Relaxed point defects in SrZnSnSe4 (Fdd2)

Each is one defect in a periodic cell, named by the atoms that it adds and removes. Nearby atoms may have rearranged, and its site needn't be the most stable one. Unless it was free, the lattice is the bulk crystal's, which may come from another functional.

Zn in place of one Se atom (Se31Sn8Sr8Zn9, charge -4), loosely relaxed in r2SCAN+rVV10:
56
Lattice="0 -10.9448 6.5073 0 -10.9448 -6.5073 10.949 0 6.5073" pbc="T T T"
Sn 2.699 -13.057 -3.234
Se 2.764 -10.113 -1.791
Se 2.753 -6.061 -1.666
Se 0.737 -13.851 -1.526
Se 4.688 -13.851 -1.545
Zn 2.74 -3.764 -0.464
Sr 0.083 -11.034 -0.125
Sr 5.404 -11.036 -0.132
Sn 2.782 -8.057 -0.128
Zn 2.717 -13.886 -0.042
Sr 10.722 -10.869 -0.009
Se 2.728 -11.69 1.097
Se 0.905 -19.079 1.476
Se 0.786 -8.212 1.486
Se 8.109 -10.353 1.602
Se 6.279 -13.648 1.729
Se 10.086 -13.625 1.693
Se 4.578 -8.304 1.709
Se 5.034 -19.268 1.804
Se 2.673 -4.399 1.821
Se 8.282 -6.33 1.864
Se 2.804 -15.198 2.006
Zn 2.835 -20.314 2.427
Zn 8.184 -12.577 2.842
Sn 7.655 -19.394 3.206
Sr 0.177 -16.395 3.214
Sn 8.234 -8.471 3.242
Zn 2.57 -8.404 3.239
Sr 5.296 -5.458 3.238
Sr 5.407 -16.376 3.277
Sn 2.824 -12.834 3.51
Se 2.626 -6.208 4.576
Se 9.902 -19.239 4.685
Zn 2.722 -10.435 4.712
Se 8.216 -4.769 4.737
Se 8.232 -15.834 4.818
Se 0.723 -13.731 4.935
Se 6.311 -8.309 4.907
Se 10.138 -8.261 4.907
Se 4.841 -13.819 5.044
Se 8.152 -0.941 4.977
Se 8.251 -11.854 5.092
Se 6.189 -19.013 5.365
Zn 8.306 -18.019 6.082
Sn 2.986 -8.158 6.246
Sn 8.254 -13.993 6.516
Zn 8.242 -8.153 6.538
Sn 8.157 -3.016 6.539
Sr 5.664 -11.027 6.653
Se 2.704 -11.321 7.188
Se 8.359 -10.231 7.968
Se 6.347 -13.754 8.224
Se 10.132 -13.724 8.217
Se 8.168 -6.34 8.187
Sr 10.945 -5.475 9.684
Zn 8.247 -13.648 9.789

Zn in place of one Se atom (Se31Sn8Sr8Zn9, charge +3, atomic moments summing to 0.6 μB), loosely relaxed in r2SCAN+rVV10:
56
Lattice="0 -10.9448 6.5073 0 -10.9448 -6.5073 10.949 0 6.5073" pbc="T T T"
Se 2.327 -11.323 -4.882
Sn 2.594 -13.355 -3.327
Zn 1.274 -9.921 -3.295
Se 2.819 -6.212 -1.811
Se 4.565 -13.562 -1.745
Se 0.727 -13.582 -1.633
Se 2.939 -9.964 -1.478
Zn 2.813 -3.84 -0.512
Zn 2.697 -13.776 -0.121
Sr 5.539 -10.978 0.026
Sn 2.515 -18.903 0.051
Sn 2.667 -7.887 0.109
Se 4.715 -19.018 1.442
Se 2.705 -11.694 1.382
Se 8.309 -10.352 1.367
Se 2.741 -15.541 1.61
Se 10.101 -13.664 1.569
Se 6.298 -13.587 1.589
Se 0.733 -8.17 1.672
Se 4.619 -8.154 1.679
Se 2.687 -4.537 1.75
Se 8.269 -6.333 1.801
Zn 8.247 -12.476 2.731
Sr 5.564 -16.196 3.042
Sn 2.711 -13.468 3.139
Sn 8.335 -8.548 3.056
Sr 0.019 -16.335 3.16
Sr 10.91 -16.341 3.203
Sr 5.44 -5.44 3.243
Zn 2.681 -8.262 3.268
Zn 4.15 -19.172 3.765
Se 10.606 -8.545 4.263
Se 8.189 -15.732 4.707
Se 6.363 -8.358 4.655
Se 2.687 -6.208 4.715
Se 8.2 -4.798 4.678
Se 0.839 -13.832 4.837
Se 4.63 -13.668 4.817
Se 8.113 -0.974 4.832
Se 10.124 -19.099 4.912
Se 6.331 -19.131 4.969
Se 8.128 -11.759 5.023
Se 2.665 -10.017 4.959
Zn 8.334 -17.794 6.005
Sn 8.145 -13.898 6.411
Sn 8.188 -3.006 6.432
Sr 5.309 -11.009 6.464
Sr 10.844 -10.96 6.633
Zn 7.516 -8.122 6.699
Se 8.079 -10.184 7.953
Se 6.218 -13.748 8.065
Se 10.056 -13.713 8.086
Se 8.192 -6.387 8.184
Zn 8.128 -13.674 9.659
Sn 8.22 -8.441 9.765
Sr 10.842 -11.14 12.595

Zn in place of one Se atom (Se31Sn8Sr8Zn9, charge -1, atomic moments summing to 0.6 μB), loosely relaxed in r2SCAN+rVV10:
56
Lattice="0 -10.9448 6.5073 0 -10.9448 -6.5073 10.949 0 6.5073" pbc="T T T"
Zn 2.726 -9.472 -3.786
Sn 2.716 -13.521 -3.339
Se 2.765 -6.072 -1.753
Se 0.775 -13.694 -1.703
Se 4.685 -13.681 -1.739
Zn 2.735 -10.362 -1.57
Zn 2.743 -3.904 -0.544
Sn 2.76 -8.054 -0.171
Zn 2.749 -13.864 -0.133
Sn 2.713 -18.935 -0.034
Sr 5.753 -10.874 0.109
Se 2.772 -11.473 0.54
Se 2.709 -0.723 1.466
Se 0.818 -19.226 1.648
Se 4.621 -19.22 1.633
Se 8.38 -10.339 1.618
Se 0.82 -8.164 1.6
Se 4.679 -8.155 1.626
Se 10.115 -13.665 1.732
Se 6.319 -13.608 1.653
Se 2.764 -15.302 1.762
Se 2.713 -4.683 1.756
Se 8.295 -6.349 1.869
Zn 8.226 -12.543 2.847
Zn 2.739 -8.3 3.146
Sr 5.371 -16.311 3.21
Sr 5.466 -5.506 3.248
Sr 0.162 -16.343 3.251
Sn 2.762 -12.999 3.306
Sn 8.295 -8.478 3.28
Se 2.716 -6.241 4.671
Se 8.234 -4.753 4.748
Se 8.19 -15.823 4.809
Se 10.068 -19.138 4.919
Se 2.714 -10.055 4.888
Se 6.334 -8.284 4.885
Se 6.236 -19.101 4.969
Se 0.781 -13.767 4.98
Se 4.721 -13.771 5.006
Se 10.172 -8.283 4.991
Se 8.267 -0.924 4.951
Se 8.158 -11.835 5.12
Zn 8.198 -17.978 6.092
Sr 0.042 -11.024 6.395
Sr 5.377 -11.034 6.444
Sn 8.145 -13.986 6.506
Zn 8.188 -8.143 6.523
Sn 8.264 -2.978 6.52
Sr 10.737 -10.957 6.727
Se 8.063 -10.201 8.046
Se 10.108 -13.745 8.134
Se 6.302 -13.742 8.229
Se 8.135 -6.381 8.219
Sr 10.909 -5.495 9.697
Zn 8.232 -13.641 9.761
Sn 8.129 -8.411 9.796

Zn in place of one Se atom (Se31Sn8Sr8Zn9, charge -3, atomic moments summing to 0.7 μB), relaxed in r2SCAN+rVV10:
56
Lattice="0 -10.9448 6.5073 0 -10.9448 -6.5073 10.949 0 6.5073" pbc="T T T"
Sn 2.706 -13.056 -3.232
Se 2.748 -10.125 -1.77
Se 2.761 -6.049 -1.673
Se 0.746 -13.845 -1.512
Se 4.694 -13.838 -1.546
Zn 2.737 -3.761 -0.455
Sr 5.416 -11.04 -0.153
Sn 2.756 -8.045 -0.153
Sr 0.091 -11.043 -0.108
Zn 2.735 -13.901 -0.04
Sr 10.727 -10.948 0.071
Se 2.753 -11.691 1.118
Se 0.818 -8.224 1.514
Se 0.752 -19.103 1.577
Se 4.717 -19.126 1.625
Se 8.076 -10.356 1.6
Se 4.653 -8.246 1.563
Se 6.282 -13.653 1.727
Se 10.074 -13.624 1.739
Se 2.708 -4.395 1.827
Se 8.21 -6.339 1.867
Se 2.763 -15.253 1.969
Zn 2.711 -20.331 2.455
Zn 8.16 -12.553 2.866
Sr 0.146 -16.407 3.233
Sr 5.383 -16.392 3.211
Zn 2.707 -8.424 3.165
Sr 0.082 -5.413 3.208
Sr 5.334 -5.438 3.246
Sn 8.208 -8.484 3.252
Sn 2.754 -12.908 3.467
Se 2.71 -6.253 4.561
Zn 2.728 -10.436 4.684
Se 8.21 -15.827 4.809
Se 8.218 -4.77 4.761
Se 10.13 -19.144 4.912
Se 6.287 -8.315 4.928
Se 10.108 -8.272 4.927
Se 6.317 -19.122 4.985
Se 0.698 -13.756 4.966
Se 4.794 -13.756 4.997
Se 8.174 -0.938 4.976
Se 8.235 -11.841 5.135
Zn 8.235 -17.981 6.089
Sn 2.759 -8.189 6.268
Sn 8.256 -13.997 6.525
Zn 8.21 -8.148 6.521
Sn 8.171 -3.002 6.549
Sr 5.625 -11.004 6.689
Se 2.695 -11.338 7.211
Se 8.32 -10.211 8.029
Se 6.343 -13.746 8.216
Se 10.131 -13.731 8.223
Se 8.208 -6.375 8.214
Zn 8.24 -13.653 9.793
Sn 8.186 -8.415 9.781

Zn in place of one Sn atom (Se32Sn7Sr8Zn9, charge -2), relaxed in r2SCAN+rVV10:
56
Lattice="0 -10.9448 6.5073 0 -10.9448 -6.5073 10.949 0 6.5073" pbc="T T T"
Zn 2.713 -9.418 -3.659
Sn 2.722 -13.377 -3.284
Se 4.657 -13.617 -1.65
Se 2.765 -6.206 -1.666
Se 0.81 -13.622 -1.624
Se 2.758 -10.031 -1.39
Zn 2.76 -4.083 -0.53
Zn 2.747 -13.754 -0.063
Sn 2.719 -18.954 -0.046
Sr 0.096 -10.811 0.034
Sr 5.433 -10.795 -0.007
Zn 2.755 -7.961 -0.005
Se 2.759 -11.709 1.459
Se 8.231 -10.321 1.535
Se 2.713 -0.621 1.498
Se 0.819 -19.215 1.634
Se 4.622 -19.217 1.626
Se 2.762 -15.506 1.644
Se 10.114 -13.643 1.641
Se 0.828 -8.122 1.56
Se 4.666 -8.128 1.586
Se 6.296 -13.634 1.658
Se 8.269 -6.325 1.837
Se 2.716 -4.572 1.828
Zn 8.209 -12.501 2.788
Zn 2.735 -8.295 3.058
Sn 2.755 -13.477 3.238
Sn 8.192 -8.474 3.226
Sr 5.431 -5.557 3.197
Sr 0.155 -16.485 3.302
Sr 5.37 -16.463 3.251
Se 2.72 -6.225 4.708
Se 8.215 -4.712 4.701
Se 8.204 -15.783 4.777
Se 6.299 -19.096 4.896
Se 0.845 -13.734 4.897
Se 4.66 -13.731 4.91
Se 2.715 -10.034 4.882
Se 6.308 -8.25 4.921
Se 10.113 -8.234 4.882
Se 8.215 -0.897 4.936
Se 10.098 -19.1 4.952
Se 8.217 -11.8 5.077
Zn 8.185 -17.958 6.058
Sr 0.017 -10.952 6.407
Sn 8.235 -13.944 6.472
Sr 5.411 -10.97 6.461
Zn 8.22 -8.107 6.488
Sn 8.19 -2.953 6.491
Se 8.205 -10.192 7.969
Se 6.309 -13.729 8.129
Se 10.136 -13.726 8.142
Se 8.158 -6.364 8.21
Zn 8.225 -13.592 9.719
Sr 10.946 -5.547 9.657
Sn 8.224 -8.429 9.757

Zn in place of one Sn atom (Se32Sn7Sr8Zn9, charge -1, atomic moments summing to 0.7 μB), loosely relaxed in r2SCAN+rVV10:
56
Lattice="0 -10.9448 6.5073 0 -10.9448 -6.5073 10.949 0 6.5073" pbc="T T T"
Zn 2.736 -9.435 -3.682
Sn 2.73 -13.377 -3.292
Se 2.736 -6.173 -1.704
Se 0.819 -13.601 -1.625
Se 4.655 -13.629 -1.649
Se 2.788 -10.035 -1.411
Zn 2.723 -4.059 -0.517
Zn 2.748 -13.748 -0.054
Zn 2.778 -7.949 -0.143
Sn 2.721 -18.943 0.005
Sr 0.105 -10.858 0.003
Sr 5.45 -10.867 -0.027
Se 2.763 -11.704 1.472
Se 8.208 -10.317 1.531
Se 2.72 -0.63 1.486
Se 4.646 -19.218 1.643
Se 2.757 -15.507 1.634
Se 10.119 -13.633 1.641
Se 4.53 -8.153 1.595
Se 0.96 -8.067 1.556
Se 0.817 -19.221 1.667
Se 6.3 -13.644 1.652
Se 8.201 -6.349 1.824
Se 2.711 -4.578 1.834
Zn 8.206 -12.504 2.785
Sr 5.389 -16.451 3.231
Sn 2.753 -13.487 3.238
Sn 8.208 -8.484 3.233
Zn 2.716 -8.296 3.211
Sr 5.421 -5.504 3.243
Sr 0.112 -16.46 3.262
Se 2.707 -6.221 4.744
Se 8.213 -4.717 4.697
Se 8.196 -15.787 4.781
Se 6.296 -19.107 4.901
Se 10.119 -19.103 4.916
Se 0.834 -13.726 4.891
Se 4.649 -13.749 4.918
Se 2.72 -10.041 4.94
Se 6.294 -8.261 4.892
Se 10.125 -8.23 4.886
Se 8.216 -0.899 4.936
Se 8.22 -11.802 5.072
Zn 8.2 -17.964 6.038
Sr 0.002 -10.956 6.418
Sn 8.227 -13.943 6.472
Sr 5.432 -10.986 6.468
Zn 8.209 -8.116 6.47
Sn 8.2 -2.959 6.488
Se 8.249 -10.187 7.958
Se 6.305 -13.723 8.133
Se 10.134 -13.721 8.134
Se 8.2 -6.383 8.2
Zn 8.225 -13.592 9.718
Sr 10.935 -5.468 9.7
Sn 8.215 -8.438 9.759

Sn in place of one Se atom (Se31Sn9Sr8Zn8, charge -2), relaxed in r2SCAN+rVV10:
56
Lattice="0 -10.9448 6.5073 0 -10.9448 -6.5073 10.949 0 6.5073" pbc="T T T"
Zn 2.202 -9.685 -3.841
Sn 2.681 -13.536 -3.366
Se 4.644 -13.776 -1.755
Se 0.766 -13.717 -1.697
Sn 3.434 -10.309 -1.735
Se 2.742 -6.095 -1.71
Zn 2.721 -3.908 -0.552
Sn 2.811 -8.118 -0.154
Zn 2.748 -13.828 -0.115
Sn 2.755 -18.981 -0.017
Sr 5.776 -10.812 0.294
Se 2.777 -11.486 0.659
Se 2.615 -0.848 1.312
Se 0.671 -19.179 1.447
Se 0.856 -8.165 1.594
Se 10.105 -13.662 1.708
Se 6.313 -13.613 1.696
Se 8.458 -10.318 1.692
Se 4.713 -8.099 1.684
Se 2.688 -4.711 1.749
Se 4.47 -19.367 1.8
Se 2.764 -15.316 1.759
Se 8.299 -6.294 1.867
Zn 8.236 -12.559 2.869
Sr 0.17 -16.337 3.232
Zn 2.755 -8.29 3.165
Sr 5.442 -5.495 3.249
Sr 5.34 -16.341 3.263
Sn 2.729 -13.002 3.287
Sn 8.267 -8.412 3.298
Se 2.72 -6.259 4.702
Se 8.212 -4.709 4.724
Se 8.218 -15.742 4.806
Se 10.104 -19.119 4.873
Se 2.749 -10.086 4.869
Se 6.306 -8.25 4.918
Se 6.344 -19.005 5.048
Se 0.745 -13.797 4.956
Se 4.7 -13.764 4.997
Se 10.141 -8.149 4.988
Se 8.201 -0.891 4.983
Se 8.15 -11.787 5.118
Zn 8.287 -17.898 6.076
Sr 0.01 -11.02 6.291
Sn 8.179 -13.925 6.522
Sr 5.367 -11.026 6.526
Sr 10.88 -10.873 6.489
Zn 8.177 -8.084 6.53
Sn 8.226 -2.966 6.526
Se 8.138 -10.159 8.002
Se 6.304 -13.713 8.223
Se 10.12 -13.655 8.155
Se 8.099 -6.335 8.233
Sr 10.914 -5.509 9.694
Zn 8.227 -13.577 9.766
Sn 8.133 -8.389 9.789

Sn in place of one Se atom (Se31Sn9Sr8Zn8, charge -1, atomic moments summing to 0.5 μB), relaxed in r2SCAN+rVV10:
56
Lattice="0 -10.9448 6.5073 0 -10.9448 -6.5073 10.949 0 6.5073" pbc="T T T"
Zn 2.687 -9.633 -4.013
Sn 2.713 -13.492 -3.345
Se 0.793 -13.659 -1.677
Se 4.663 -13.664 -1.713
Se 2.758 -6.081 -1.718
Sn 2.845 -10.307 -1.547
Zn 2.742 -3.899 -0.538
Sn 2.713 -18.909 -0.064
Zn 2.749 -13.841 -0.092
Sn 2.757 -7.993 -0.063
Sr 5.735 -10.853 0.139
Se 2.782 -11.515 0.848
Se 2.702 -0.838 1.3
Se 0.808 -19.251 1.595
Se 4.603 -19.258 1.604
Se 8.383 -10.323 1.633
Se 0.8 -8.112 1.643
Se 2.76 -15.371 1.747
Se 6.318 -13.61 1.665
Se 10.121 -13.649 1.711
Se 4.693 -8.096 1.675
Se 2.708 -4.669 1.77
Se 8.296 -6.327 1.86
Zn 8.233 -12.538 2.845
Sr 5.37 -16.342 3.224
Zn 2.735 -8.253 3.164
Sr 0.153 -16.369 3.253
Sn 2.746 -13.097 3.27
Sn 8.279 -8.448 3.282
Sr 5.472 -5.471 3.261
Se 2.709 -6.191 4.675
Se 8.234 -4.729 4.736
Se 8.182 -15.795 4.812
Se 10.077 -19.118 4.916
Se 0.784 -13.772 4.947
Se 2.711 -10.029 4.869
Se 6.32 -8.262 4.889
Se 6.259 -19.081 4.972
Se 4.703 -13.761 4.962
Se 10.152 -8.225 4.986
Se 8.246 -0.911 4.957
Se 8.177 -11.82 5.115
Zn 8.203 -17.96 6.084
Sr 0.021 -11.003 6.352
Sr 5.396 -11.012 6.416
Sn 8.171 -13.964 6.511
Zn 8.179 -8.115 6.519
Sn 8.249 -2.968 6.52
Sr 10.798 -10.912 6.666
Se 8.097 -10.182 8.026
Se 10.125 -13.718 8.139
Se 6.306 -13.717 8.214
Se 8.117 -6.36 8.224
Sr 10.89 -5.463 9.713
Zn 8.238 -13.611 9.753
Sn 8.141 -8.4 9.791

Sn in place of one Sr atom (Se32Sn9Sr7Zn8, charge +2), relaxed in r2SCAN+rVV10:
56
Lattice="0 -10.9448 6.5073 0 -10.9448 -6.5073 10.949 0 6.5073" pbc="T T T"
Zn 2.746 -9.544 -3.75
Sn 2.782 -13.391 -3.304
Se 2.771 -6.14 -1.743
Se 0.873 -13.656 -1.637
Se 4.713 -13.594 -1.636
Se 2.749 -10.101 -1.432
Zn 2.775 -3.948 -0.484
Zn 2.784 -13.761 -0.056
Sn 2.686 -18.877 0.003
Sr 0.019 -10.961 0.013
Sr 5.509 -10.914 -0.009
Sn 2.743 -7.958 -0.028
Se 2.78 -11.721 1.456
Se 8.329 -10.297 1.537
Se 0.735 -8.127 1.543
Se 2.626 -0.67 1.458
Se 4.583 -19.234 1.626
Se 2.784 -15.541 1.637
Se 6.406 -13.548 1.607
Se 0.756 -19.28 1.666
Se 10.234 -13.559 1.709
Se 4.562 -8.248 1.752
Se 2.792 -4.607 1.817
Se 8.186 -6.293 1.852
Zn 8.317 -12.533 2.848
Sr 5.452 -16.375 3.142
Sn 2.759 -13.493 3.231
Zn 2.522 -8.332 3.201
Sr 0.064 -16.383 3.263
Sn 8.227 -8.42 3.255
Sr 5.473 -5.453 3.354
Se 2.658 -6.252 4.67
Se 8.274 -4.64 4.723
Se 8.174 -15.748 4.762
Se 6.187 -19.099 4.928
Se 4.689 -13.752 4.887
Se 0.884 -13.743 4.899
Se 6.265 -8.313 4.882
Se 10.11 -8.207 4.926
Se 9.969 -18.945 4.958
Se 2.265 -10.052 5.025
Se 8.577 -0.817 4.977
Se 8.191 -11.781 5.102
Zn 7.974 -17.845 6.074
Sn 10.599 -21.12 6.355
Sn 8.209 -13.929 6.492
Sr 5.379 -11.043 6.519
Zn 8.181 -8.143 6.488
Sn 8.383 -2.927 6.541
Se 8.173 -10.203 7.985
Se 10.202 -13.745 8.067
Se 8.148 -6.38 8.207
Se 6.385 -13.656 8.255
Sr 10.903 -5.343 9.632
Zn 8.408 -13.554 9.722
Sn 8.057 -8.436 9.741

Sn in place of one Zn atom (Se32Sn9Sr8Zn7, charge +2), loosely relaxed in r2SCAN+rVV10:
56
Lattice="0 -10.9448 6.5073 0 -10.9448 -6.5073 10.949 0 6.5073" pbc="T T T"
Zn 2.727 -9.458 -3.718
Sn 2.72 -13.428 -3.322
Se 2.766 -6.054 -1.803
Se 0.83 -13.652 -1.626
Se 4.629 -13.64 -1.648
Se 2.757 -10.139 -1.436
Zn 2.744 -3.897 -0.462
Sn 2.759 -7.934 -0.22
Sr 5.559 -10.997 -0.088
Zn 2.742 -13.747 -0.039
Sr 10.849 -10.952 -0.034
Sn 2.721 -18.863 0.149
Se 2.759 -11.658 1.481
Se 0.814 -8.109 1.524
Se 2.709 -0.64 1.48
Se 6.305 -13.645 1.62
Se 8.186 -10.307 1.55
Se 4.679 -8.122 1.551
Se 0.792 -19.218 1.718
Se 4.658 -19.215 1.707
Se 2.764 -15.498 1.668
Se 10.126 -13.603 1.658
Se 8.229 -6.356 1.821
Se 2.715 -4.645 1.822
Zn 8.189 -12.498 2.783
Sr 0.023 -16.402 3.211
Sr 5.512 -16.378 3.156
Sr 10.798 -16.28 3.214
Sn 8.217 -8.478 3.244
Sn 2.733 -8.36 3.194
Sn 2.758 -13.446 3.252
Sr 5.566 -5.372 3.29
Se 2.72 -6.246 4.71
Se 8.262 -4.723 4.719
Se 8.164 -15.799 4.808
Se 6.298 -19.115 4.928
Se 10.151 -19.101 4.867
Se 0.843 -13.707 4.904
Se 4.661 -13.719 4.92
Se 10.135 -8.257 4.912
Se 6.271 -8.249 4.87
Se 8.237 -0.903 4.924
Se 8.189 -11.824 5.07
Se 2.713 -10.073 5.056
Zn 8.226 -17.971 6.04
Sn 8.197 -13.953 6.486
Sr 5.511 -10.999 6.541
Sr 10.919 -11.022 6.488
Zn 8.191 -8.132 6.472
Sn 8.232 -2.956 6.489
Se 8.222 -10.192 7.971
Se 10.133 -13.732 8.118
Se 6.299 -13.704 8.163
Se 8.193 -6.389 8.183
Zn 8.241 -13.593 9.723
Sn 8.205 -8.435 9.756

Sn in place of one Zn atom (Se32Sn9Sr8Zn7, charge +1, atomic moments summing to 0.7 μB), relaxed in r2SCAN+rVV10:
56
Lattice="0 -10.9448 6.5073 0 -10.9448 -6.5073 10.949 0 6.5073" pbc="T T T"
Zn 2.725 -9.459 -3.741
Sn 2.718 -13.426 -3.275
Se 2.766 -6.042 -1.815
Se 0.816 -13.661 -1.588
Se 4.643 -13.651 -1.615
Se 2.757 -10.128 -1.458
Zn 2.749 -3.902 -0.45
Sn 2.76 -7.916 -0.216
Sr 5.541 -10.955 -0.083
Zn 2.743 -13.748 -0.029
Sr 10.861 -10.95 -0.007
Sn 2.722 -18.889 0.108
Se 4.757 -8.05 1.409
Se 0.745 -8.042 1.384
Se 2.757 -11.636 1.494
Se 8.177 -10.317 1.543
Se 2.707 -0.666 1.499
Se 6.303 -13.638 1.634
Se 0.796 -19.201 1.714
Se 4.653 -19.199 1.706
Se 2.764 -15.472 1.687
Se 10.12 -13.619 1.669
Se 8.23 -6.343 1.813
Se 2.718 -4.632 1.834
Zn 8.191 -12.499 2.791
Sn 2.736 -8.491 3.149
Sr 0.031 -16.407 3.215
Sr 5.502 -16.385 3.164
Sr 10.852 -16.327 3.216
Sn 8.207 -8.474 3.224
Sn 2.758 -13.428 3.268
Sr 5.518 -5.414 3.288
Se 2.72 -6.249 4.728
Se 8.245 -4.723 4.716
Se 8.185 -15.791 4.795
Se 6.323 -19.108 4.917
Se 10.157 -19.109 4.861
Se 0.841 -13.706 4.916
Se 4.665 -13.712 4.928
Se 6.262 -8.262 4.858
Se 10.113 -8.25 4.893
Se 8.232 -0.906 4.933
Se 8.19 -11.821 5.076
Se 2.713 -10.179 5.241
Zn 8.244 -17.968 6.032
Sn 8.203 -13.954 6.486
Sr 10.933 -10.976 6.489
Zn 8.181 -8.124 6.459
Sn 8.225 -2.96 6.496
Sr 5.497 -10.991 6.566
Se 8.229 -10.187 7.959
Se 10.129 -13.72 8.129
Se 6.3 -13.719 8.163
Se 8.19 -6.377 8.173
Zn 8.234 -13.593 9.728
Sn 8.213 -8.426 9.74
